Relaxed point defects in In4AsP3 (P-43m)

Each is one defect in a periodic cell, named by the atoms that it adds and removes. Nearby atoms may have rearranged, and its site needn't be the most stable one. Unless it was free, the lattice is the bulk crystal's, which may come from another functional.

As in place of one In atom (As7In23P18, charge -1, atomic moments summing to 0.5 μB), loosely relaxed in r2SCAN+rVV10:
48
Lattice="-5.934 -5.934 5.934 -5.934 5.934 5.934 -5.934 0 -11.8681" pbc="T T T"
In -7.442 1.476 -7.477
In -10.432 4.495 -7.367
P -8.94 -2.901 -6.027
P -8.911 2.938 -5.976
As -5.924 -0.014 -5.942
As -11.616 -5.715 -5.715
In -7.48 -1.516 -4.452
In -13.272 4.506 -4.518
In -10.366 1.496 -4.441
As -9.902 -3.961 -3.993
P -5.977 -2.979 -2.969
P -11.906 -2.936 -2.996
P -8.924 -0.011 -2.963
P -11.905 2.936 -2.988
P -5.938 2.923 -2.98
P -2.937 -0.019 -2.939
In -7.5 -4.48 -1.546
In -10.416 -1.5 -1.505
In -4.444 -1.522 -1.519
In -13.434 1.492 -1.537
In -7.457 1.488 -1.507
In -10.391 4.333 -1.49
P -8.936 -2.986 -0.027
As -11.922 0.009 0.013
As -5.939 -0.006 0.007
P -8.905 2.925 0.033
In -10.336 -4.46 1.518
In -13.397 -1.572 1.498
In -7.473 -1.531 1.477
In -10.391 1.488 1.529
In -4.42 1.534 1.503
In -7.433 4.423 1.503
P -5.976 -3 2.926
P -2.96 -0.009 2.909
P -14.851 -0.142 3.001
P -8.914 -0.021 2.961
P -5.93 2.98 2.979
In -4.471 -1.494 4.319
In -10.381 -1.531 4.411
In -7.453 1.508 4.406
In -7.34 -4.521 4.504
P -8.904 -2.996 5.879
As -11.862 -0.002 5.919
As -5.941 -0.009 5.899
P -8.876 2.993 5.918
In -7.483 -1.512 7.384
In -10.342 1.521 7.419
P -8.932 -0.031 8.875

As in place of one In atom (As7In23P18, charge -3, atomic moments summing to 0.5 μB), loosely relaxed in r2SCAN+rVV10:
48
Lattice="-5.934 -5.934 5.934 -5.934 5.934 5.934 -5.934 0 -11.8681" pbc="T T T"
In -7.399 1.57 -7.589
In -10.307 -1.504 -7.453
P -8.972 2.902 -6.058
As -5.929 0.014 -6.026
P -9.07 -3.02 -5.843
As -11.651 -5.703 -5.721
In -7.493 -1.51 -4.553
In -10.406 1.487 -4.461
As -9.536 -4.55 -3.571
P -11.825 -2.992 -3.139
P -5.892 -2.845 -3.014
P -8.94 -0.027 -2.997
P -2.894 -0.001 -2.961
P -11.99 2.893 -3.01
P -5.898 2.851 -3.011
In -7.647 -4.162 -1.703
In -10.496 -1.526 -1.562
In -4.393 -1.464 -1.512
In -7.487 1.49 -1.536
In -13.537 1.564 -1.457
In -10.452 4.233 -1.507
As -11.966 0.001 -0.002
As -5.96 0.006 0.003
P -8.965 -2.859 0.055
P -8.946 2.862 0.064
In -13.387 -1.706 1.406
In -1.43 -1.4 1.395
In -7.437 4.446 1.421
In -10.305 -4.498 1.477
In -4.424 1.541 1.487
In -7.481 -1.467 1.564
In -10.432 1.449 1.557
P -2.966 0.015 2.9
P -5.96 2.989 2.94
P -5.963 -2.93 2.983
P -8.96 0 3.037
P -14.446 -0.604 3.353
In -10.48 -1.508 4.448
In -7.474 1.549 4.429
In -7.344 -4.479 4.52
In -4.573 4.532 4.479
As -11.988 0.145 5.827
P -8.927 -2.939 5.895
As -5.985 -0.015 5.891
P -8.915 2.999 5.955
In -10.437 1.52 7.423
In -7.498 -1.483 7.486
P -8.998 0.038 8.899

As in place of one In atom (As7In23P18, charge -5, atomic moments summing to 0.4 μB), loosely relaxed in r2SCAN+rVV10:
48
Lattice="-5.934 -5.934 5.934 -5.934 5.934 5.934 -5.934 0 -11.8681" pbc="T T T"
In -7.334 -1.377 -10.463
In -7.397 1.558 -7.636
In -9.884 -1.769 -7.335
As -5.963 -0.07 -6.065
P -8.985 2.87 -6.1
As -11.636 -5.718 -5.78
P -9.252 -3.528 -5.172
In -7.649 -1.605 -4.625
In -10.449 1.471 -4.499
As -9.692 -4.621 -3.1
P -11.901 -2.87 -3.131
P -5.905 2.852 -3.091
P -5.898 -2.802 -3.033
P -8.943 -0.005 -3.024
P -2.897 0.022 -2.984
P -11.976 2.898 -3.017
In -7.554 -4.11 -1.607
In -10.513 -1.446 -1.556
In -7.475 1.495 -1.577
In -10.375 4.222 -1.578
In -4.378 -1.461 -1.514
In -13.837 1.824 -1.451
As -12.034 0.137 -0.119
As -5.955 0.022 -0.013
P -8.954 -2.772 0.081
P -8.943 2.835 0.059
In -13.358 -1.667 1.257
In -10.311 -4.518 1.388
In -4.396 1.569 1.449
In -7.464 4.442 1.41
In -10.484 1.443 1.539
In -7.455 -1.435 1.62
P -2.969 0.038 2.849
P -5.978 2.976 2.908
P -5.901 -2.859 3.026
P -8.962 0.052 3.038
P -14.319 -0.652 3.287
In -10.486 -1.512 4.378
In -4.559 4.5 4.426
In -7.322 -4.435 4.485
In -7.436 1.538 4.474
As -5.858 -0.103 5.754
As -11.972 0.13 5.831
P -8.915 -2.891 5.859
P -8.902 3.009 5.963
In -7.484 -1.368 7.411
In -10.462 1.555 7.442
P -9.019 0.045 8.87

As in place of one P atom (As7In24P17, charge -2), loosely relaxed in r2SCAN+rVV10:
48
Lattice="-5.934 -5.934 5.934 -5.934 5.934 5.934 -5.934 0 -11.8681" pbc="T T T"
In -7.439 -1.479 -10.342
In -7.483 1.438 -7.355
As -11.803 5.851 -5.973
P -8.854 -2.941 -5.878
As -5.874 0.017 -5.887
As -11.827 0.058 -5.908
P -8.889 3.003 -5.928
In -10.299 -4.407 -4.384
In -7.441 -1.414 -4.363
In -10.276 1.541 -4.373
As -12.729 -3.779 -3.795
P -11.869 2.971 -2.955
P -14.842 0.044 -2.921
P -8.902 0.028 -2.881
P -2.968 -0.018 -2.945
In -10.584 -1.906 -1.943
In -4.447 -1.538 -1.517
In -7.406 1.535 -1.51
In -10.359 4.433 -1.511
In -7.479 -4.352 -1.426
In -13.326 1.504 -1.424
As -11.739 -0.09 -0.119
P -8.925 -2.855 0.017
As -5.9 0.002 0.004
P -8.892 2.985 0.003
In -10.282 -4.365 1.523
In -7.427 -1.493 1.532
In -13.338 -1.408 1.454
In -10.388 1.491 1.463
In -4.319 1.474 1.49
In -7.428 4.444 1.504
P -11.887 -2.928 2.918
P -5.921 2.915 2.893
P -5.989 -3.023 3.014
P -3.057 -0.124 3.047
P -14.798 0.014 3.007
P -8.894 0.047 2.965
P -11.885 2.952 2.959
In -10.419 -1.461 4.349
In -7.424 1.528 4.433
In -4.438 4.356 4.357
In -7.468 -4.47 4.512
In -4.502 -1.609 4.485
P -8.988 -2.892 5.846
As -11.863 0.035 5.936
P -8.899 2.971 5.947
In -7.495 -1.397 7.402
In -10.362 1.525 7.474

As in place of one P atom (As7In24P17, charge -4), loosely relaxed in r2SCAN+rVV10:
48
Lattice="-5.934 -5.934 5.934 -5.934 5.934 5.934 -5.934 0 -11.8681" pbc="T T T"
P -8.837 -0.023 -8.805
As -11.837 -0.039 -5.956
As -5.958 0.043 -5.963
P -8.93 2.983 -5.967
P -8.897 -2.977 -5.926
In -7.5 -1.436 -4.447
In -4.397 1.44 -4.407
In -10.323 1.506 -4.424
As -12.796 -3.938 -3.886
In -10.19 -3.714 -3.823
P -6.025 2.981 -3.105
P -6.004 -2.972 -2.978
P -11.909 2.934 -3.01
P -2.964 -0.092 -2.936
P -8.975 -0.026 -2.881
In -10.436 -1.917 -1.559
In -7.466 1.531 -1.567
In -7.474 -4.45 -1.456
In -4.474 -1.573 -1.507
In -13.379 1.496 -1.492
In -10.422 4.413 -1.532
In -12.755 -3.676 -1.306
As -11.801 -0.032 -0.068
As -5.926 0.015 -0.026
P -8.919 2.97 -0.02
P -8.815 -2.994 0.139
As -17.656 0.025 0.072
In -13.494 -1.385 1.437
In -1.529 -1.456 1.456
In -4.279 1.405 1.499
In -10.423 1.533 1.472
In -7.432 4.385 1.492
In -7.38 -1.491 1.551
P -8.929 0.02 2.931
P -5.932 2.851 2.867
P -5.981 -3.064 2.994
P -14.902 0.044 3.001
In -4.397 -1.587 4.342
In -10.449 -1.547 4.281
In -7.426 1.469 4.423
In -4.554 4.365 4.391
In -7.427 -4.559 4.515
P -9.017 -2.961 5.765
As -11.845 -0.045 5.915
P -8.913 2.922 5.92
In -7.513 -1.527 7.351
In -10.355 1.47 7.461
P -8.916 -0.048 8.906

As in place of one P atom (As7In24P17, charge -3, atomic moments summing to 0.5 μB), loosely relaxed in r2SCAN+rVV10:
48
Lattice="-5.934 -5.934 5.934 -5.934 5.934 5.934 -5.934 0 -11.8681" pbc="T T T"
P -8.854 -0.005 -8.771
In -7.054 1.96 -7.304
P -8.861 -2.958 -5.917
As -11.837 0.003 -5.948
As -5.896 0.026 -5.92
P -8.935 2.997 -5.929
In -7.473 -1.423 -4.422
In -10.317 1.497 -4.393
In -10.253 -3.967 -4.02
As -12.846 -3.884 -3.937
P -6.019 2.971 -3.071
P -5.978 -2.984 -2.99
P -11.896 2.949 -2.987
P -8.975 -0.056 -2.877
P -2.951 -0.058 -2.931
P -14.853 -0.009 -2.947
In -10.523 -2.01 -1.722
In -4.458 -1.564 -1.517
In -13.351 1.482 -1.465
In -7.455 1.492 -1.54
In -10.389 4.412 -1.53
In -7.458 -4.409 -1.432
As -11.775 -0.098 -0.11
As -5.903 0.006 -0.008
P -8.91 2.963 -0.017
P -8.854 -2.939 0.094
As -17.65 0.017 0.059
In -13.438 -1.393 1.445
In -10.296 -4.44 1.541
In -7.398 -1.485 1.547
In -1.512 -1.433 1.497
In -4.292 1.442 1.511
In -10.414 1.492 1.452
In -7.439 4.409 1.489
P -8.921 0.032 2.947
P -5.934 2.889 2.882
P -5.976 -3.028 3.007
P -14.848 0.034 3.016
In -10.459 -1.515 4.292
In -4.411 -1.569 4.391
In -7.433 1.505 4.431
In -4.514 4.375 4.385
In -7.424 -4.517 4.522
P -9.025 -2.932 5.777
As -11.845 -0.013 5.929
P -8.9 2.959 5.945
In -7.532 -1.454 7.34
In -10.359 1.506 7.471

P in place of one In atom (As6In23P19, charge +2), relaxed in r2SCAN+rVV10:
48
Lattice="-5.934 -5.934 5.934 -5.934 5.934 5.934 -5.934 0 -11.8681" pbc="T T T"
In -7.444 -1.48 -10.295
P -8.945 -0.044 -8.837
In -7.425 1.43 -7.441
P -8.887 2.956 -5.962
As -5.978 -0.041 -5.875
As -11.745 -5.81 -5.793
P -9.074 -3.161 -5.744
P -10.369 -4.44 -4.421
In -10.369 1.506 -4.417
In -4.471 1.519 -4.368
In -7.487 -1.555 -4.347
P -11.694 -3.157 -3.129
P -8.905 0.018 -2.955
P -2.965 0.02 -2.918
P -11.909 2.955 -2.934
In -7.464 -4.369 -1.53
In -10.293 -1.563 -1.543
In -16.253 -1.481 -1.496
In -4.44 -1.486 -1.485
In -13.409 1.426 -1.495
In -7.446 1.532 -1.486
In -10.432 4.471 -1.528
As -11.837 -0.043 -0.056
P -8.923 -2.997 0.028
As -5.956 0.014 0.021
P -8.907 3.043 -0.043
In -13.404 -1.467 1.445
In -7.451 -1.509 1.515
In -10.339 1.519 1.453
In -7.457 4.476 1.511
In -4.474 1.512 1.572
P -15.006 0.176 2.802
P -5.934 -2.999 2.956
P -11.932 -2.911 2.972
P -8.906 0.014 2.954
P -11.843 2.955 2.959
P -5.962 3.034 3.008
In -10.377 -1.485 4.416
In -7.463 1.527 4.414
In -7.447 -4.376 4.459
In -4.511 -1.564 4.479
As -11.901 0.02 5.894
As -5.949 0.022 5.936
P -8.867 3.019 5.936
P -8.952 -2.983 5.951
In -7.415 -1.558 7.37
In -10.344 1.514 7.396
P -8.881 -0.043 8.855

P in place of one In atom (As6In23P19, charge -2), loosely relaxed in r2SCAN+rVV10:
48
Lattice="-5.934 -5.934 5.934 -5.934 5.934 5.934 -5.934 0 -11.8681" pbc="T T T"
In -7.307 1.491 -7.598
As -5.877 -0.017 -5.977
P -8.844 2.895 -6.03
P -9.019 -2.752 -5.908
As -11.559 -5.755 -5.656
In -7.451 -1.44 -4.419
In -10.362 1.524 -4.443
P -9.944 -3.76 -4.102
P -11.731 -2.818 -3.109
P -5.999 -2.98 -2.959
P -5.892 2.898 -2.961
P -8.904 0.048 -2.939
P -2.924 -0.026 -2.934
P -11.956 2.899 -2.935
In -7.647 -4.505 -1.68
In -4.439 -1.54 -1.526
In -10.389 -1.433 -1.471
In -7.431 1.512 -1.473
In -10.337 4.273 -1.486
In -13.548 1.522 -1.435
P -8.925 -2.978 -0.031
As -11.974 0.004 0.047
As -5.921 -0.025 0.007
P -8.908 2.875 0.092
In -10.315 -4.47 1.505
In -7.456 -1.55 1.488
In -4.392 1.513 1.492
In -7.427 4.416 1.502
In -13.413 -1.618 1.551
In -10.426 1.458 1.558
P -14.955 -0.222 2.92
P -2.912 -0.022 2.877
P -5.976 -3.018 2.958
P -8.922 -0.053 2.971
P -5.922 2.947 2.953
In -4.477 -1.44 4.3
In -7.472 1.514 4.383
In -10.381 -1.538 4.454
In -4.531 4.444 4.527
In -7.296 -4.593 4.557
P -8.866 -3.003 5.893
As -11.94 0.019 5.868
As -5.953 0.029 5.889
P -8.916 2.944 5.918
In -7.321 4.446 7.301
In -7.484 -1.464 7.397
In -10.4 1.473 7.41
P -8.972 -0.031 8.908

P in place of one In atom (As6In23P19, charge -4), loosely relaxed in r2SCAN+rVV10:
48
Lattice="-5.934 -5.934 5.934 -5.934 5.934 5.934 -5.934 0 -11.8681" pbc="T T T"
In -7.338 -1.37 -10.451
In -7.393 1.572 -7.649
In -9.989 -1.83 -7.401
As -5.97 -0.053 -6.059
P -8.959 2.896 -6.086
As -11.64 -5.686 -5.75
P -9.211 -3.518 -5.186
In -7.553 -1.632 -4.559
In -4.407 1.425 -4.505
In -10.432 1.473 -4.505
P -9.539 -4.481 -3.18
P -11.881 -2.924 -3.197
P -5.927 2.885 -3.072
P -5.836 -2.838 -3.016
P -8.921 -0.013 -3.036
P -2.897 0.03 -2.971
P -11.984 2.89 -3.011
In -7.518 -4.134 -1.614
In -10.504 -1.503 -1.615
In -7.468 1.484 -1.574
In -10.393 4.267 -1.596
In -4.352 -1.463 -1.5
In -13.771 1.795 -1.411
As -11.98 0.101 -0.145
P -8.979 -2.834 0.042
As -5.942 0.021 -0.008
P -8.922 2.891 0.012
In -13.334 -1.635 1.27
In -7.444 4.447 1.432
In -10.441 1.455 1.481
In -4.388 1.574 1.464
In -7.486 -1.451 1.56
P -2.986 0.027 2.876
P -5.953 2.993 2.927
P -5.956 -2.887 2.969
P -8.95 0.054 2.998
P -14.456 -0.48 3.16
In -10.459 -1.5 4.368
In -7.405 1.509 4.449
In -7.33 -4.421 4.501
As -5.849 -0.122 5.779
As -11.963 0.104 5.822
P -8.916 -2.871 5.87
P -8.868 2.997 5.951
In -10.458 1.561 7.406
In -7.486 -1.357 7.462
P -9.027 0.101 8.889
In -10.485 -1.396 10.393

P in place of one In atom (As6In23P19, charge -6), loosely relaxed in r2SCAN+rVV10:
48
Lattice="-5.934 -5.934 5.934 -5.934 5.934 5.934 -5.934 0 -11.8681" pbc="T T T"
P -8.796 0.075 -8.889
In -9.888 -1.881 -7.403
In -7.396 1.588 -7.284
As -11.671 -0.116 -6.063
As -5.857 -0.14 -6.033
As -11.752 5.809 -6.046
P -8.829 3.061 -5.764
P -9.661 -3.56 -5.199
In -7.54 -1.872 -4.749
In -13.318 -1.289 -4.373
In -10.347 1.476 -4.427
In -13.265 4.434 -4.425
P -11.626 -4.168 -4.205
P -9.685 -5.163 -3.585
P -8.731 -0.053 -3.088
P -2.953 -0.03 -3.017
P -11.845 2.92 -2.955
P -14.794 0.156 -2.871
P -11.958 -2.609 -2.659
In -10.033 4.53 -1.84
In -16.161 -1.596 -1.563
In -4.402 -1.571 -1.545
In -7.392 1.503 -1.541
In -10.189 -1.291 -1.379
In -13.497 1.945 -1.157
P -8.809 -3.051 -0.073
As -5.87 -0.025 -0.005
P -8.919 2.879 0.01
As -11.952 0.002 0.073
In -10.39 -4.461 1.415
In -7.415 -1.573 1.491
In -10.389 1.451 1.536
In -4.301 1.49 1.472
In -7.414 4.359 1.452
In -13.6 -1.166 1.977
P -11.806 -2.964 2.948
P -5.872 2.905 2.913
P -5.904 -2.966 2.969
P -8.843 -0.027 2.985
P -11.875 2.945 2.967
In -13.578 1.256 4.037
In -7.348 -4.515 4.403
In -10.296 -1.566 4.45
In -7.345 1.463 4.471
As -11.903 -0.019 5.841
P -8.752 -2.944 5.949
P -8.873 2.937 5.953
In -10.402 1.458 7.436

P in place of one In atom (As6In23P19, charge +1, atomic moments summing to 0.5 μB), loosely relaxed in r2SCAN+rVV10:
48
Lattice="-5.934 -5.934 5.934 -5.934 5.934 5.934 -5.934 0 -11.8681" pbc="T T T"
In -7.438 -1.477 -10.322
P -8.933 -0.025 -8.858
In -7.427 1.472 -7.45
As -5.974 -0.028 -5.899
P -8.896 2.965 -5.947
As -11.786 -5.838 -5.838
P -9.033 -3.092 -5.808
P -10.357 -4.421 -4.417
In -7.486 -1.546 -4.379
In -10.373 1.51 -4.418
In -4.459 1.507 -4.39
P -11.754 -3.089 -3.083
P -8.909 0.011 -2.959
P -2.968 0.007 -2.936
P -11.901 2.963 -2.939
In -7.468 -4.405 -1.525
In -10.328 -1.55 -1.538
In -16.276 -1.479 -1.49
In -4.443 -1.497 -1.496
In -13.411 1.461 -1.486
In -7.448 1.523 -1.496
In -10.403 4.464 -1.525
P -8.921 -2.99 0.017
As -11.855 -0.033 -0.036
As -5.953 0.008 0.014
P -8.911 3.01 -0.028
In -13.404 -1.474 1.481
In -7.454 -1.51 1.514
In -10.355 1.511 1.474
In -4.459 1.511 1.548
In -7.456 4.449 1.51
P -14.951 0.113 2.862
P -5.938 -2.988 2.96
P -11.91 -2.933 2.97
P -8.908 0.009 2.963
P -11.863 2.954 2.964
P -5.952 3.009 3
In -10.374 -1.496 4.425
In -7.46 1.523 4.425
In -7.443 -4.401 4.452
In -4.483 -1.545 4.464
P -8.932 -2.977 5.947
As -11.892 0.009 5.913
As -5.948 0.015 5.938
P -8.884 3.005 5.938
In -7.42 -1.543 7.407
In -10.353 1.511 7.415
P -8.891 -0.025 8.875

P in place of one In atom (As6In23P19, charge -1, atomic moments summing to 0.5 μB), loosely relaxed in r2SCAN+rVV10:
48
Lattice="-5.934 -5.934 5.934 -5.934 5.934 5.934 -5.934 0 -11.8681" pbc="T T T"
In -7.411 1.47 -7.509
P -8.901 2.938 -6.001
P -8.999 -2.964 -5.882
As -5.921 -0.011 -5.948
As -11.638 -5.734 -5.717
In -7.47 -1.507 -4.439
In -10.368 1.512 -4.434
P -9.807 -3.841 -3.894
P -11.782 -2.985 -3.06
P -5.959 -2.977 -2.979
P -8.91 0.011 -2.966
P -2.959 -0.022 -2.954
P -11.938 2.935 -2.97
P -5.953 2.954 -2.99
In -7.504 -4.46 -1.566
In -10.377 -1.508 -1.521
In -4.444 -1.524 -1.52
In -13.467 1.474 -1.494
In -7.447 1.505 -1.508
In -10.392 4.38 -1.544
P -8.92 -2.984 -0.016
As -11.901 -0.001 -0.002
As -5.94 -0.006 0.005
P -8.913 2.955 -0.006
In -10.35 -4.441 1.514
In -13.421 -1.536 1.479
In -7.453 -1.537 1.491
In -10.377 1.498 1.506
In -4.421 1.507 1.524
In -7.443 4.424 1.49
P -5.972 -3.022 2.947
P -14.91 -0.021 2.913
P -2.965 -0.048 2.941
P -8.914 -0.026 2.953
P -5.946 2.971 2.965
In -10.377 -1.535 4.418
In -4.481 -1.535 4.379
In -7.464 1.503 4.401
In -7.357 -4.558 4.506
In -4.534 4.487 4.498
P -8.905 -3.015 5.893
As -11.875 -0.001 5.906
As -5.945 0 5.908
P -8.895 2.975 5.916
In -7.358 4.491 7.332
In -7.455 -1.54 7.384
In -10.346 1.498 7.423
P -8.927 -0.061 8.88

P in place of one In atom (As6In23P19, charge -3, atomic moments summing to 0.5 μB), loosely relaxed in r2SCAN+rVV10:
48
Lattice="-5.934 -5.934 5.934 -5.934 5.934 5.934 -5.934 0 -11.8681" pbc="T T T"
In -7.298 -1.366 -10.485
In -10.003 -1.857 -7.507
In -7.43 1.511 -7.538
As -6.014 -0.074 -5.95
P -8.93 2.942 -6.029
As -11.598 -5.676 -5.795
P -9.282 -3.409 -5.333
In -7.599 -1.659 -4.478
In -10.396 1.465 -4.496
In -4.445 1.449 -4.449
P -9.704 -4.066 -3.2
P -11.831 -3 -3.066
P -5.972 2.96 -3.055
P -5.914 -2.936 -2.973
P -8.92 -0.006 -2.991
P -2.939 -0.002 -2.96
P -11.914 2.932 -3.032
In -7.46 1.502 -1.557
In -7.478 -4.347 -1.515
In -10.456 -1.478 -1.524
In -4.395 -1.516 -1.501
In -13.767 1.826 -1.539
In -10.426 4.35 -1.537
As -12.01 0.148 -0.155
P -8.96 -2.923 0.037
As -5.94 0.018 -0.012
P -8.92 2.936 -0.011
In -13.379 -1.5 1.34
In -7.472 -1.491 1.53
In -10.437 1.478 1.462
In -4.396 1.565 1.477
In -7.455 4.422 1.474
P -5.947 -2.957 2.92
P -2.958 0.015 2.87
P -5.948 2.986 2.946
P -14.763 -0.162 3.022
P -8.935 0.042 2.953
In -10.401 -1.516 4.356
In -7.392 1.472 4.439
In -7.332 -4.475 4.462
P -8.904 -2.94 5.84
As -5.784 -0.133 5.755
As -11.888 0.007 5.889
P -8.84 2.986 5.931
In -7.399 -1.471 7.354
In -10.369 1.516 7.407
P -8.913 -0.003 8.835
In -10.435 -1.409 10.371

P in place of one In atom (As6In23P19, charge -5, atomic moments summing to 0.5 μB), loosely relaxed in r2SCAN+rVV10:
48
Lattice="-5.934 -5.934 5.934 -5.934 5.934 5.934 -5.934 0 -11.8681" pbc="T T T"
P -8.808 -0.002 -8.865
In -10.062 -1.785 -7.318
In -7.42 1.549 -7.279
As -11.736 -0.056 -6.009
As -5.917 -0.124 -5.937
P -8.828 3.053 -5.793
P -9.692 -3.487 -5.308
In -7.611 -1.868 -4.716
In -13.264 4.429 -4.46
In -13.331 -1.328 -4.351
In -10.333 1.507 -4.413
P -11.524 -4.18 -4.15
P -8.76 -0.039 -3.06
P -2.928 -0.062 -3.021
P -11.85 2.934 -2.96
P -14.776 0.147 -2.861
P -11.969 -2.637 -2.632
In -10.208 4.576 -1.761
In -16.178 -1.597 -1.578
In -4.431 -1.574 -1.571
In -7.372 1.519 -1.569
In -10.2 -1.326 -1.374
In -13.483 1.914 -1.164
P -8.786 -3.043 -0.071
As -17.662 -0.124 -0.107
P -8.892 2.957 -0.062
As -11.927 0.029 0.045
As -5.876 -0.023 -0.027
In -10.334 -4.468 1.429
In -7.37 4.376 1.43
In -7.398 -1.563 1.485
In -10.358 1.501 1.478
In -4.285 1.452 1.473
In -13.509 -1.192 1.897
P -15.591 0.6 2.475
P -11.764 -2.977 2.931
P -11.893 2.925 2.929
P -5.859 2.884 2.885
P -5.894 -2.971 2.973
P -8.848 -0.014 2.951
In -13.558 1.245 4.06
In -7.336 -4.529 4.416
In -10.282 -1.558 4.444
In -7.364 1.479 4.433
As -11.867 0.015 5.837
P -8.881 2.944 5.922
P -8.741 -2.958 5.952
In -10.357 1.472 7.446

P in place of one In atom (As6In23P19, charge -7, atomic moments summing to 0.5 μB), loosely relaxed in r2SCAN+rVV10:
48
Lattice="-5.934 -5.934 5.934 -5.934 5.934 5.934 -5.934 0 -11.8681" pbc="T T T"
P -8.779 0.078 -8.931
In -9.821 -1.825 -7.35
In -7.404 1.585 -7.295
As -11.676 -0.106 -6.04
As -5.843 -0.105 -6.03
P -8.844 3.049 -5.788
P -9.668 -3.572 -5.182
In -7.551 -1.843 -4.786
In -13.341 -1.288 -4.381
In -10.351 1.496 -4.404
In -13.252 4.418 -4.436
P -11.647 -4.155 -4.238
P -9.72 -5.108 -3.61
P -8.731 -0.053 -3.091
P -5.984 -3.002 -2.956
P -2.953 -0.032 -3.04
P -14.784 0.153 -2.861
P -11.807 2.966 -2.922
P -11.976 -2.608 -2.671
In -9.962 4.586 -1.8
In -16.167 -1.616 -1.593
In -4.401 -1.593 -1.573
In -7.401 1.496 -1.536
In -10.192 -1.29 -1.378
In -13.492 1.94 -1.152
P -8.802 -3.028 -0.048
As -5.859 -0.038 -0.023
P -8.923 2.856 0.035
As -11.965 -0.017 0.075
In -10.39 -4.43 1.418
In -4.291 1.481 1.44
In -7.395 -1.572 1.505
In -7.405 4.343 1.451
In -10.42 1.442 1.554
In -13.646 -1.163 1.974
P -5.872 2.869 2.899
P -11.814 -2.964 2.959
P -5.865 -2.941 2.991
P -8.842 -0.032 2.989
In -13.632 1.192 4.084
In -7.341 -4.522 4.368
In -10.292 -1.578 4.454
In -7.35 1.448 4.481
As -5.844 5.782 5.777
P -8.736 -2.954 5.927
As -11.874 -0.031 5.868
P -8.877 2.928 5.953
In -10.393 1.448 7.455

As in place of one In atom (As13In47P36, charge +2), relaxed in r2SCAN+rVV10:
96
Lattice="5.934 11.8681 5.934 5.934 5.934 -11.8681 -5.934 11.8681 -5.934" pbc="T T T"
As 0.064 17.855 -17.728
As 1.497 19.281 -16.298
P 2.877 17.888 -14.919
In 4.411 13.373 -13.39
In 1.445 16.281 -13.373
In 4.445 25.244 -13.354
As 5.934 11.885 -11.864
P 2.953 14.84 -11.885
As 5.934 23.708 -11.866
As -0.001 17.778 -11.828
P 2.975 20.743 -11.841
In 4.432 10.339 -10.425
In 1.498 13.355 -10.358
In 4.417 16.283 -10.359
In 7.435 19.293 -10.364
In 7.438 25.204 -10.357
In -1.525 16.261 -10.34
In 1.511 19.289 -10.33
In 4.438 22.215 -10.341
P 6.049 8.785 -8.996
P 2.998 11.824 -8.914
P -0.025 14.803 -8.862
P 5.937 14.83 -8.901
P 2.961 17.772 -8.885
P 8.916 17.786 -8.882
P -0.005 20.741 -8.89
P 5.93 20.737 -8.893
P 2.963 23.712 -8.901
P 8.9 23.71 -8.894
P 5.932 26.662 -8.895
In 1.524 10.327 -7.455
In 4.438 13.355 -7.454
In 4.436 7.359 -7.44
In 7.514 10.336 -7.445
In -1.51 13.294 -7.429
In 1.502 16.271 -7.424
In 7.438 16.29 -7.434
In 4.415 19.29 -7.429
In 10.346 19.346 -7.449
In 1.505 22.208 -7.439
In 7.422 22.217 -7.445
In 4.412 25.21 -7.429
P 3.002 8.868 -5.955
As 5.95 11.82 -5.973
As 0.035 11.844 -5.931
P 2.98 14.808 -5.942
P 8.928 14.852 -5.929
As -0.036 17.756 -5.921
As 5.926 17.782 -5.93
P 2.944 20.735 -5.924
P 8.877 20.745 -5.931
As 5.926 23.712 -5.923
P 2.967 26.685 -5.932
P -3.065 14.72 -5.815
In -1.511 10.351 -4.484
In 1.506 7.42 -4.432
In 4.447 10.336 -4.434
In 1.541 13.356 -4.425
In 7.458 13.351 -4.448
In -1.506 16.273 -4.358
In 4.425 16.274 -4.426
In 10.355 16.277 -4.361
In 1.482 19.285 -4.407
In 7.414 19.29 -4.423
In 4.419 22.193 -4.434
P -0.02 8.907 -2.978
P 2.984 11.837 -2.975
P 0.028 14.81 -2.963
P 5.939 14.801 -2.986
P -2.956 17.814 -2.958
P 2.964 17.78 -2.967
P 8.878 17.784 -2.961
P 5.927 20.752 -2.958
P 2.964 23.718 -2.98
P 2.951 5.891 -2.932
P 0.001 20.785 -2.936
In 1.441 4.407 -1.497
In 4.417 7.421 -1.498
In 1.511 10.348 -1.518
In -1.497 13.412 -1.501
In 4.435 13.355 -1.516
In 1.525 16.28 -1.494
In 7.424 16.258 -1.505
In 4.431 19.276 -1.513
In 1.562 22.212 -1.503
P 2.969 8.896 0.001
As -0.019 11.842 -0.02
As 5.935 11.848 -0.003
P 2.972 14.804 0
As 5.936 17.778 0.002
P 2.964 20.73 0.006
In 1.515 7.453 1.512
In 4.431 10.355 1.506
In 7.437 13.357 1.489
In 4.415 16.282 1.498
P 5.931 14.813 2.954
